Relaxed structures from a DFT study of the gas-phase silylation Ti(N(CH3)2)3Cp + SiH4 → Ti(N(CH3)2)3(SiH3) + CpH

They can include metastable forms and fragments. Learned potentials proposed many of the starting structures.

A free molecule (6 C, 21 H, 3 N, 1 Si and 1 Ti atoms, singlet), relaxed in ωB97X-D3(BJ):
32
pbc="F F F"
Ti 0.003 0.114 -0.024
C 2.769 -0.969 0.64
H 3.138 -1.959 0.312
H 2.345 -1.086 1.647
H 3.643 -0.292 0.707
N 1.77 -0.456 -0.271
C 2.246 -0.296 -1.635
H 3.109 0.393 -1.684
H 1.455 0.136 -2.273
H 2.55 -1.264 -2.079
C 0.316 0.653 2.698
H 1.191 1.076 2.174
H -0.176 1.489 3.226
H 0.687 -0.065 3.456
N -0.585 0.017 1.752
C -1.786 -0.516 2.357
H -2.416 -1 1.597
H -2.381 0.279 2.847
H -1.543 -1.273 3.126
C -1.049 -1.516 -2.371
H -1.29 -1.032 -3.338
H -1.715 -2.392 -2.262
H -0.014 -1.886 -2.419
N -1.207 -0.599 -1.265
C -2.557 -0.082 -1.118
H -3.285 -0.891 -0.911
H -2.607 0.641 -0.286
H -2.887 0.453 -2.028
Si 0.059 2.635 -0.551
H 0.782 2.974 -1.821
H 0.734 3.461 0.505
H -1.3 3.253 -0.708
